Relaxed crystal structures

Fe3Co5 (Cmmm), relaxed in OFR2:
{"group": "Cmmm", "cell": {"a": 5.627, "b": 7.902, "c": 3.95}, "sites": [["Fe", "2a", 0, 0, 0], ["Fe", "4j", 0, 0.2537, 0.5], ["Co", "2b", 0.5, 0, 0], ["Co", "4e", 0.25, 0.25, 0], ["Co", "4h", 0.246, 0, 0.5]]}
